Relaxed structures from a DFT study of an O vacancy in a stack of monoclinic HfO2(010) between Mo(110) electrodes with 5.6 more O per nm²

They can include metastable forms and reference structures, such as a clean host or a free molecule. Learned potentials proposed many of the starting structures, and made any amorphous part.

A periodic cell (Hf56Mo75O123), relaxed in r2SCAN:
254
Lattice="10.59 0 0 -1.6816 10.0883 0 -0.1836 -0.7258 30.254" pbc="T T T"
Mo 2.183 1.781 0.022
Mo 4.954 2.433 0.035
Mo 2.355 4.365 0.05
Mo 7.9 5.639 0.03
Mo 8.148 8.242 0.026
Mo 7.511 0.439 0.133
Mo 7.633 3.037 0.08
Mo -0.333 3.657 0.13
Mo 0.039 6.384 0.22
Mo 3.453 0.671 2.124
Mo 4.224 8.762 2.144
Mo 0.747 -0.017 2.194
Mo 6.156 1.356 2.152
Mo 1.011 2.674 2.187
Mo 3.739 3.401 2.158
Mo 6.427 4.073 2.231
Mo 1.257 5.4 2.232
Mo 3.976 6.091 2.153
Mo 6.64 6.736 2.211
Mo -1.188 7.391 2.231
Mo 1.533 8.082 2.23
Mo 6.966 9.428 2.159
Mo 8.918 2.045 2.287
Mo 9.107 4.72 2.267
Mo 7.398 0.371 4.403
Mo 10.109 1.031 4.396
Mo 2.242 1.711 4.397
Mo 4.932 2.377 4.369
Mo 7.643 3.056 4.397
Mo 2.502 4.413 4.405
Mo 5.181 5.069 4.425
Mo 7.904 5.75 4.438
Mo 0.03 6.412 4.448
Mo 2.75 7.096 4.42
Mo 5.456 7.761 4.393
Mo 8.173 8.427 4.444
Mo 0.296 9.105 4.423
Mo 3.016 9.779 4.378
Mo -0.217 3.736 4.46
Mo 6.18 1.357 6.532
Mo 3.484 0.717 6.601
Mo 8.896 2.031 6.627
Mo 1.05 2.732 6.554
Mo 6.389 4.061 6.574
Mo 9.155 4.739 6.632
Mo 6.665 6.746 6.65
Mo 1.506 8.109 6.636
Mo 4.235 8.785 6.621
Mo 6.944 9.419 6.624
Mo 0.758 0.005 6.662
Mo 3.707 3.413 6.651
Mo 1.259 5.437 6.693
Mo 3.958 6.106 6.675
Mo -1.214 7.397 6.698
Mo 10.189 1.264 8.685
Mo 5.023 2.337 8.734
Mo 7.576 2.919 8.695
Mo 0.236 9.168 8.748
Mo 3.041 9.811 8.656
Mo 2.241 1.703 8.802
Mo 2.42 4.284 8.825
Mo 5.258 5.068 8.847
Mo 7.849 5.6 8.753
Mo 7.383 0.357 8.865
Mo -0.219 3.883 8.873
Mo 2.694 7.21 8.902
Mo 5.438 7.777 8.859
Mo 7.995 8.42 8.923
Mo 0.067 6.508 8.953
O 9.306 0.072 10.002
O 3.54 5.436 10.077
O 9.415 5.391 10.225
O -0.952 8.111 10.263
O 2.128 0.24 10.637
O -0.246 2.509 10.553
O 2.387 2.889 10.556
O 6.525 5.258 10.612
O 6.794 7.847 10.595
O 4.062 7.892 10.56
O 5.004 2.771 10.705
O 7.756 2.93 10.698
O 1.358 7.091 10.667
O 7.005 0.359 10.958
Hf 3.648 1.468 11.519
Hf 8.059 6.43 11.534
Hf 8.797 1.409 11.552
Hf 2.922 6.442 11.758
Hf 0.294 8.667 11.909
Hf 0.967 3.423 11.977
Hf 6.334 3.629 11.995
Hf 5.47 8.731 11.996
O 2.074 9.706 12.499
O 2.616 4.675 12.644
O 7.195 9.777 12.705
O 7.971 4.801 12.75
O -1.175 7.351 12.901
O -0.411 2.241 13.068
O 2.253 2.189 13.066
O 4.89 2.289 13.133
O 6.765 7.3 13.133
O 4.121 7.381 13.115
O 7.551 2.292 13.168
O 1.495 7.35 13.189
O 0.073 4.747 13.328
O 5.303 4.82 13.364
O -0.645 9.754 13.414
O 6.298 -0.308 13.583
Hf 3.678 3.694 14.133
Hf 8.977 3.694 14.127
Hf 8.175 8.705 14.089
Hf 2.868 8.777 14.179
Hf 0.161 6.438 14.546
Hf 0.979 1.363 14.59
Hf 6.271 1.439 14.611
Hf 5.471 6.473 14.591
O 9.856 0.34 15.242
O 4.496 0.408 15.247
O 3.714 5.422 15.247
O 9.035 5.408 15.249
O 2.403 2.801 15.593
O 7.715 2.828 15.644
O 6.898 7.87 15.628
O -0.228 2.807 15.684
O 5.046 2.85 15.729
O -1.035 7.838 15.65
O 1.599 7.87 15.665
O 4.243 7.858 15.721
O 1.083 5.406 16.025
O 1.89 0.372 16.1
O 7.179 0.401 16.128
O 6.382 5.407 16.052
Hf 8.944 1.427 16.725
Hf 2.816 6.479 16.735
Hf 8.114 6.479 16.719
Hf 3.63 1.451 16.757
Hf 1.054 3.685 17.152
Hf 6.361 3.688 17.177
Hf 0.233 8.712 17.161
Hf 5.529 8.735 17.175
O 3.653 -0.303 17.839
O 8.956 -0.305 17.83
O 2.797 4.737 17.828
O 8.098 4.749 17.833
O -0.361 2.302 18.201
O 4.929 2.301 18.231
O 4.092 7.347 18.227
O -1.195 7.351 18.188
O 2.278 2.309 18.283
O 7.585 2.303 18.293
O 1.452 7.342 18.31
O 6.749 7.341 18.287
O 0.159 4.75 18.646
O 1.019 -0.311 18.678
O 6.307 -0.317 18.694
O 5.447 4.752 18.665
Hf 3.714 3.712 19.328
Hf 9.012 3.7 19.311
Hf 2.875 8.743 19.33
Hf 8.179 8.739 19.317
Hf 1.007 1.427 19.753
Hf 6.302 1.437 19.761
Hf 0.171 6.475 19.765
Hf 5.459 6.494 19.758
O 4.56 0.386 20.435
O 9.856 0.392 20.415
O 3.72 5.44 20.445
O 9.02 5.439 20.417
O 2.441 2.828 20.803
O 7.729 2.841 20.792
O 1.606 7.883 20.838
O 6.888 7.893 20.798
O -0.207 2.838 20.852
O 5.082 2.831 20.877
O -1.041 7.878 20.868
O 4.244 7.869 20.912
O 6.372 5.446 21.237
O 1.918 0.395 21.27
O 7.204 0.398 21.267
O 1.095 5.445 21.253
Hf 3.662 1.438 21.919
Hf 8.95 1.454 21.896
Hf 2.827 6.5 21.943
Hf 8.106 6.505 21.899
Hf 1.079 3.689 22.33
Hf 6.363 3.716 22.332
Hf 0.248 8.743 22.354
Hf 5.515 8.752 22.366
O 8.935 -0.263 23.031
O 8.081 4.78 23.001
O 3.654 -0.277 23.068
O 2.793 4.775 23.051
O -0.337 2.304 23.348
O 4.941 2.32 23.385
O 7.59 2.324 23.43
O -1.196 7.375 23.372
O 2.308 2.322 23.472
O 4.081 7.371 23.459
O 6.741 7.367 23.452
O 1.462 7.396 23.551
O 1.024 -0.281 23.841
O 0.129 4.784 23.757
O 5.435 4.777 23.819
O 6.266 -0.289 23.851
Hf 9.021 3.715 24.448
Hf 3.733 3.707 24.491
Hf 8.196 8.78 24.475
Hf 2.892 8.803 24.585
Hf 1.047 1.434 24.948
Hf 6.308 1.478 24.927
Hf 0.175 6.452 24.919
Hf 5.486 6.486 24.956
O 9.079 5.417 25.626
O 9.973 0.345 25.707
O 4.617 0.409 25.72
O 3.801 5.367 25.727
O -0.199 2.836 25.895
O 7.731 2.897 25.907
O 6.949 7.898 25.929
O 2.425 2.912 25.982
O 5.123 2.85 26.017
O -1.011 7.886 26.011
O 4.28 7.807 26.205
O 1.654 7.903 26.197
O 7.325 0.377 26.282
O 1.199 5.403 26.289
O 6.452 5.476 26.385
O 2.063 0.457 26.471
Hf 8.93 1.572 27.064
Hf 2.84 6.397 27.138
Hf 8.176 6.524 27.126
Hf 3.735 1.674 27.179
Hf 0.174 8.794 27.419
Hf 5.732 8.809 27.402
Hf 1.001 3.648 27.451
Hf 6.441 3.765 27.532
O 7.382 2.182 28.32
O -0.524 2.683 28.337
O 8.073 4.866 28.256
O 8.764 -0.05 28.425
O 2.197 2.385 28.517
O 4.742 3.053 28.502
O 6.781 7.363 28.495
O 1.835 5.136 28.623
O -0.992 7.337 28.551
O 4.084 0.399 28.712
O 4.167 5.994 28.789
O 0.998 -0.193 28.967
O 4.499 8.727 29.01
Mo 2.596 8.917 30.118
Mo 9.917 0.26 30.232
Mo 4.97 4.39 30.188
Mo 2.565 6.336 30.223
Mo 5.365 7.009 30.165
Mo 0.086 8.325 30.244

A periodic cell (Hf56Mo75O123), relaxed in r2SCAN:
254
Lattice="10.59 0 0 -1.6816 10.0883 0 -0.1836 -0.7258 30.254" pbc="T T T"
Mo 4.976 2.493 0.047
Mo 7.857 5.643 0.004
Mo 7.561 0.493 0.099
Mo 7.63 3.09 0.085
Mo -0.209 3.83 0.122
Mo -0.064 6.46 0.067
Mo 8.115 8.351 0.056
Mo 0.193 9.111 0.103
Mo 6.172 1.389 2.142
Mo 3.747 3.442 2.133
Mo 3.984 6.128 2.113
Mo 4.221 8.796 2.113
Mo 6.985 9.498 2.146
Mo 0.769 0.048 2.155
Mo 3.476 0.724 2.159
Mo 8.954 2.095 2.235
Mo 1.019 2.718 2.172
Mo 6.443 4.112 2.24
Mo 9.128 4.78 2.239
Mo 1.29 5.452 2.217
Mo 6.659 6.788 2.208
Mo -1.183 7.424 2.216
Mo 1.522 8.105 2.201
Mo 7.412 0.414 4.38
Mo 10.111 1.074 4.393
Mo 2.25 1.755 4.377
Mo 4.945 2.423 4.366
Mo 7.662 3.104 4.383
Mo -0.202 3.772 4.427
Mo 2.513 4.465 4.379
Mo 5.191 5.111 4.399
Mo 7.924 5.786 4.428
Mo 0.046 6.452 4.432
Mo 2.772 7.146 4.398
Mo 5.474 7.802 4.382
Mo 8.194 8.48 4.423
Mo 0.303 9.14 4.411
Mo 3.024 9.816 4.36
Mo 6.204 1.392 6.512
Mo 1.064 2.775 6.54
Mo 0.773 0.044 6.645
Mo 3.499 0.755 6.584
Mo 8.917 2.071 6.606
Mo 3.728 3.448 6.639
Mo 6.405 4.098 6.56
Mo 9.169 4.781 6.624
Mo 6.676 6.785 6.617
Mo 1.525 8.145 6.621
Mo 4.248 8.823 6.606
Mo 6.958 9.454 6.619
Mo 1.273 5.47 6.661
Mo 3.968 6.139 6.656
Mo -1.197 7.435 6.682
Mo 3.061 9.85 8.639
Mo 10.206 1.301 8.673
Mo 5.029 2.377 8.717
Mo 7.585 2.953 8.691
Mo 7.863 5.636 8.734
Mo 0.258 9.2 8.732
Mo 7.405 0.396 8.833
Mo 2.248 1.738 8.786
Mo 2.416 4.315 8.82
Mo 5.279 5.113 8.834
Mo 5.456 7.785 8.848
Mo -0.199 3.909 8.86
Mo 0.079 6.551 8.942
Mo 2.702 7.243 8.884
Mo 8.005 8.441 8.905
O 9.325 0.097 9.983
O 3.554 5.457 10.062
O 9.424 5.423 10.208
O -0.923 8.14 10.224
O -0.248 2.536 10.542
O 2.393 2.91 10.543
O 4.072 7.913 10.537
O 2.135 0.259 10.625
O 6.525 5.271 10.608
O 6.809 7.865 10.582
O 5.002 2.785 10.692
O 7.757 2.944 10.687
O 1.372 7.113 10.652
O 7.017 0.367 10.935
Hf 8.8 1.417 11.539
Hf 3.648 1.479 11.508
Hf 8.053 6.428 11.531
Hf 2.927 6.447 11.744
Hf 0.301 8.679 11.896
Hf 0.969 3.432 11.97
Hf 6.332 3.633 11.987
Hf 5.474 8.741 11.981
O 2.077 9.712 12.485
O 2.617 4.684 12.633
O 8.88 -0.305 12.691
O 7.97 4.801 12.743
O -1.173 7.358 12.878
O -0.409 2.243 13.056
O 2.255 2.194 13.052
O 4.891 2.291 13.12
O 6.764 7.304 13.12
O 4.125 7.384 13.096
O 7.55 2.293 13.155
O 1.494 7.355 13.174
O 0.071 4.749 13.316
O 5.303 4.82 13.353
O -0.644 9.757 13.4
O 6.298 -0.306 13.567
Hf 3.677 3.693 14.125
Hf 8.976 3.69 14.12
Hf 8.175 8.705 14.077
Hf 2.868 8.773 14.168
Hf 0.161 6.438 14.536
Hf 0.978 1.362 14.58
Hf 6.27 1.437 14.6
Hf 5.47 6.472 14.58
O 9.854 0.337 15.229
O 4.494 0.404 15.233
O 3.71 5.421 15.232
O 9.033 5.406 15.235
O 2.399 2.794 15.579
O 7.712 2.819 15.631
O -1.039 7.835 15.636
O 6.896 7.863 15.614
O -0.233 2.802 15.674
O 5.042 2.846 15.716
O 1.595 7.862 15.65
O 4.238 7.855 15.705
O 1.076 5.399 16.014
O 6.376 5.4 16.041
O 1.885 0.364 16.088
O 7.175 0.392 16.115
Hf 3.624 1.439 16.747
Hf 8.938 1.417 16.717
Hf 2.81 6.469 16.724
Hf 8.109 6.469 16.709
Hf 1.049 3.677 17.144
Hf 6.356 3.678 17.168
Hf 0.227 8.703 17.152
Hf 5.524 8.725 17.165
O 3.648 -0.317 17.824
O 8.952 -0.319 17.818
O 2.796 4.719 17.808
O 8.097 4.733 17.817
O -0.369 2.288 18.194
O 4.924 2.284 18.217
O -1.201 7.338 18.176
O 4.087 7.332 18.21
O 2.269 2.295 18.271
O 7.576 2.29 18.281
O 1.444 7.326 18.295
O 6.741 7.327 18.274
O 0.158 4.73 18.646
O 1.012 -0.326 18.67
O 6.301 -0.333 18.683
O 5.443 4.733 18.657
Hf 3.704 3.69 19.318
Hf 9.001 3.683 19.305
Hf 2.866 8.723 19.32
Hf 8.169 8.723 19.31
Hf 0.994 1.412 19.746
Hf 5.449 6.475 19.747
Hf 6.295 1.417 19.753
Hf 0.159 6.459 19.759
O 4.548 0.367 20.421
O 9.843 0.373 20.407
O 3.697 5.427 20.411
O 8.998 5.428 20.392
O 2.427 2.803 20.791
O 7.721 2.814 20.78
O 1.589 7.86 20.815
O 6.876 7.869 20.784
O -0.223 2.814 20.861
O 5.07 2.812 20.866
O 4.23 7.85 20.891
O -1.057 7.858 20.864
O 6.352 5.425 21.237
O 1.899 0.375 21.262
O 7.196 0.376 21.259
O 1.059 5.423 21.263
Hf 3.646 1.411 21.911
Hf 8.941 1.431 21.903
Hf 2.808 6.47 21.922
Hf 8.093 6.481 21.894
Hf 1.067 3.655 22.336
Hf 6.358 3.683 22.319
Hf 0.233 8.728 22.35
Hf 5.503 8.724 22.353
O 3.642 -0.306 23.047
O 8.933 -0.3 23.024
O 2.808 4.724 22.994
O 8.102 4.735 22.963
O -0.353 2.268 23.379
O 4.926 2.28 23.372
O 7.574 2.29 23.421
O 4.071 7.335 23.424
O 6.727 7.332 23.435
O -1.207 7.354 23.373
O 2.286 2.284 23.479
O 1.449 7.366 23.516
O 6.257 -0.325 23.838
O 0.167 4.715 23.814
O 5.454 4.722 23.826
O 1.022 -0.303 23.852
Hf 3.703 3.674 24.479
Hf 9 3.696 24.455
Hf 8.19 8.752 24.468
Hf 2.864 8.733 24.557
Hf 6.268 1.433 24.908
Hf 0.171 6.435 24.91
Hf 5.457 6.445 24.929
Hf 1.03 1.403 24.99
O 3.739 5.36 25.617
O 8.997 5.42 25.576
O 4.605 0.346 25.746
O 9.96 0.314 25.697
O 7.679 2.867 25.888
O 6.941 7.869 25.912
O -0.268 2.814 25.99
O 5.079 2.815 26.007
O 2.379 2.88 25.994
O -0.977 7.849 26.064
O 4.23 7.786 26.163
O 7.3 0.333 26.263
O 1.033 5.427 26.426
O 6.393 5.481 26.422
O 2.099 0.358 26.461
Hf 8.879 1.514 27.037
Hf 3.684 1.667 27.149
Hf 2.774 6.367 27.094
Hf 8.169 6.503 27.122
Hf 0.31 8.655 27.42
Hf 5.68 8.754 27.371
Hf 6.419 3.74 27.506
Hf 0.87 3.619 27.588
O 8.081 4.834 28.225
O 7.392 2.187 28.321
O 1.984 7.838 28.337
O 8.699 -0.097 28.387
O -0.458 2.228 28.493
O 2.167 2.352 28.511
O 4.724 3.066 28.497
O 2.117 4.962 28.547
O 6.8 7.381 28.483
O -0.889 7.212 28.639
O 3.938 0.492 28.848
O 4.215 6.068 28.842
O 1.107 -0.271 28.923
O 4.493 8.796 29.026
Mo 9.926 0.381 30.069
Mo 2.119 1.012 30.203
Mo 2.177 3.664 30.232
Mo 5.017 4.461 30.165
Mo 2.495 6.352 30.165
Mo 5.389 7.077 30.176
Mo 2.661 8.989 30.173

A periodic cell (Hf56Mo75O123), relaxed in HSE06:
254
Lattice="10.59 0 0 -1.6816 10.0883 0 -0.1836 -0.7258 30.254" pbc="T T T"
Mo 7.856 5.654 0.034
Mo 7.588 0.499 0.115
Mo 4.97 2.502 0.078
Mo 7.632 3.091 0.107
Mo -0.182 3.835 0.149
Mo -0.064 6.479 0.098
Mo 8.105 8.332 0.079
Mo 0.18 9.127 0.139
Mo 3.752 3.444 2.14
Mo 3.995 6.125 2.125
Mo 4.218 8.797 2.119
Mo 6.99 9.499 2.149
Mo 0.774 0.049 2.164
Mo 3.478 0.724 2.173
Mo 6.172 1.39 2.15
Mo 8.958 2.094 2.246
Mo 1.016 2.717 2.192
Mo 9.134 4.779 2.243
Mo 1.296 5.458 2.231
Mo 6.658 6.785 2.229
Mo -1.177 7.418 2.225
Mo 1.524 8.102 2.215
Mo 6.455 4.106 2.253
Mo 7.412 0.414 4.387
Mo 10.104 1.075 4.394
Mo 2.251 1.757 4.384
Mo 4.948 2.423 4.367
Mo 7.664 3.109 4.378
Mo -0.2 3.766 4.429
Mo 2.514 4.47 4.381
Mo 5.191 5.106 4.402
Mo 7.931 5.782 4.428
Mo 0.047 6.448 4.43
Mo 2.779 7.153 4.4
Mo 5.48 7.798 4.382
Mo 8.2 8.48 4.429
Mo 0.303 9.136 4.414
Mo 3.027 9.815 4.356
Mo 6.209 1.39 6.499
Mo 1.069 2.767 6.531
Mo 0.775 0.043 6.649
Mo 3.51 0.753 6.58
Mo 8.919 2.072 6.601
Mo 3.736 3.442 6.635
Mo 6.409 4.097 6.554
Mo 9.176 4.783 6.618
Mo 1.285 5.46 6.642
Mo 6.677 6.783 6.603
Mo 1.528 8.143 6.612
Mo 4.247 8.828 6.607
Mo 6.96 9.451 6.614
Mo 3.977 6.133 6.65
Mo -1.192 7.433 6.667
Mo 3.072 9.848 8.612
Mo 10.182 1.309 8.653
Mo 5.04 2.377 8.699
Mo 7.582 2.947 8.679
Mo 7.868 5.633 8.711
Mo 0.267 9.203 8.698
Mo 7.42 0.41 8.811
Mo 2.253 1.746 8.762
Mo -0.203 3.91 8.828
Mo 2.434 4.309 8.789
Mo 5.283 5.11 8.815
Mo 5.473 7.774 8.83
Mo 0.084 6.564 8.922
Mo 2.702 7.237 8.864
Mo 7.997 8.437 8.882
O 9.313 0.085 9.943
O 3.557 5.466 10.023
O 9.426 5.433 10.162
O -0.9 8.14 10.159
O -0.255 2.534 10.511
O 2.383 2.913 10.517
O 4.07 7.917 10.493
O 2.143 0.257 10.591
O 6.533 5.27 10.57
O 1.375 7.107 10.619
O 6.805 7.862 10.555
O 4.995 2.783 10.668
O 7.747 2.946 10.67
O 7.025 0.366 10.905
Hf 8.792 1.418 11.505
Hf 3.635 1.485 11.48
Hf 8.043 6.419 11.506
Hf 2.927 6.448 11.713
Hf 0.961 3.437 11.939
Hf 0.301 8.684 11.865
Hf 6.326 3.631 11.963
Hf 5.475 8.748 11.952
O 2.059 9.72 12.472
O 2.608 4.69 12.609
O 8.872 -0.301 12.669
O 7.959 4.802 12.723
O -1.18 7.369 12.842
O 2.246 2.207 13.03
O -0.413 2.253 13.032
O 4.885 2.299 13.101
O 7.543 2.301 13.137
O 6.76 7.311 13.098
O 1.489 7.362 13.148
O 4.121 7.389 13.068
O 0.061 4.75 13.297
O 5.291 4.824 13.331
O -0.654 9.76 13.373
O 6.284 -0.304 13.54
Hf 3.672 3.698 14.107
Hf 8.973 3.691 14.103
Hf 8.173 8.709 14.054
Hf 2.866 8.776 14.147
Hf 0.161 6.435 14.519
Hf 0.974 1.361 14.561
Hf 6.265 1.434 14.584
Hf 5.466 6.471 14.562
O 9.859 0.335 15.217
O 4.502 0.399 15.228
O 3.714 5.42 15.221
O 9.038 5.405 15.223
O 2.399 2.788 15.567
O 7.712 2.812 15.62
O -1.039 7.827 15.619
O 1.595 7.855 15.637
O 6.896 7.855 15.6
O -0.234 2.793 15.663
O 5.041 2.837 15.705
O 4.239 7.847 15.691
O 1.081 5.397 15.999
O 6.38 5.399 16.026
O 1.891 0.362 16.069
O 7.183 0.389 16.097
Hf 3.621 1.437 16.737
Hf 8.936 1.413 16.708
Hf 2.807 6.467 16.716
Hf 8.106 6.466 16.699
Hf 1.047 3.679 17.137
Hf 0.226 8.706 17.143
Hf 6.354 3.681 17.159
Hf 5.523 8.727 17.156
O 3.635 -0.315 17.825
O 8.941 -0.316 17.818
O 2.785 4.721 17.808
O 8.087 4.736 17.816
O -0.373 2.295 18.191
O 4.918 2.291 18.214
O -1.206 7.346 18.171
O 4.082 7.339 18.206
O 2.265 2.301 18.267
O 7.571 2.298 18.278
O 1.439 7.333 18.291
O 6.736 7.335 18.271
O 0.147 4.732 18.638
O 1 -0.324 18.661
O 6.289 -0.33 18.673
O 5.433 4.734 18.65
Hf 3.702 3.691 19.317
Hf 8.999 3.686 19.305
Hf 2.864 8.725 19.319
Hf 8.168 8.725 19.31
Hf 0.991 1.409 19.748
Hf 5.448 6.472 19.747
Hf 6.292 1.414 19.753
Hf 0.157 6.456 19.76
O 4.555 0.364 20.429
O 9.85 0.37 20.417
O 3.706 5.423 20.421
O 9.006 5.424 20.403
O 2.427 2.795 20.796
O 7.722 2.806 20.785
O 1.589 7.852 20.821
O 6.878 7.86 20.79
O -0.223 2.805 20.869
O 5.071 2.803 20.872
O -1.057 7.848 20.872
O 4.232 7.842 20.896
O 6.362 5.422 21.237
O 1.906 0.37 21.263
O 7.203 0.374 21.261
O 1.066 5.42 21.263
Hf 3.643 1.407 21.918
Hf 8.939 1.429 21.913
Hf 2.805 6.465 21.929
Hf 8.092 6.478 21.904
Hf 1.065 3.658 22.347
Hf 6.358 3.684 22.328
Hf 0.232 8.728 22.361
Hf 5.502 8.727 22.361
O 8.925 -0.301 23.039
O 2.797 4.724 23.011
O 8.093 4.737 22.985
O 3.634 -0.306 23.062
O -0.358 2.276 23.397
O 4.922 2.284 23.386
O 7.571 2.296 23.433
O 4.067 7.342 23.437
O 6.722 7.339 23.45
O -1.21 7.36 23.392
O 2.281 2.288 23.49
O 1.444 7.37 23.53
O 0.158 4.717 23.827
O 5.442 4.723 23.832
O 1.015 -0.303 23.867
O 6.251 -0.324 23.852
Hf 3.701 3.672 24.493
Hf 9 3.696 24.476
Hf 8.188 8.757 24.487
Hf 2.863 8.736 24.572
Hf 6.266 1.431 24.928
Hf 0.17 6.43 24.935
Hf 5.454 6.441 24.942
Hf 1.031 1.397 25.015
O 3.744 5.354 25.637
O 9.007 5.418 25.606
O 9.963 0.313 25.718
O 4.612 0.344 25.771
O 7.68 2.858 25.909
O 6.94 7.868 25.936
O -0.268 2.805 26.027
O 5.076 2.808 26.032
O 2.386 2.858 26.009
O -0.972 7.84 26.108
O 4.235 7.775 26.186
O 7.299 0.334 26.29
O 6.401 5.477 26.432
O 2.105 0.343 26.491
O 1.034 5.421 26.456
Hf 8.875 1.509 27.068
Hf 2.777 6.355 27.117
Hf 8.156 6.501 27.146
Hf 3.678 1.667 27.176
Hf 5.675 8.753 27.401
Hf 6.413 3.741 27.538
Hf 0.32 8.643 27.464
Hf 0.859 3.622 27.633
O 8.053 4.848 28.263
O 8.682 -0.097 28.419
O 7.408 2.21 28.35
O 2.01 7.815 28.391
O -0.453 2.193 28.541
O 2.164 2.354 28.538
O 4.726 3.055 28.531
O 6.795 7.388 28.51
O 2.144 4.945 28.565
O -0.889 7.223 28.7
O 3.913 0.497 28.905
O 4.222 6.053 28.895
O 1.123 -0.272 28.962
O 4.505 8.79 29.074
Mo 9.926 0.4 30.079
Mo 2.143 1.017 30.215
Mo 2.158 3.663 30.244
Mo 5.015 4.48 30.194
Mo 2.482 6.361 30.167
Mo 5.401 7.076 30.201
Mo 2.663 8.991 30.202
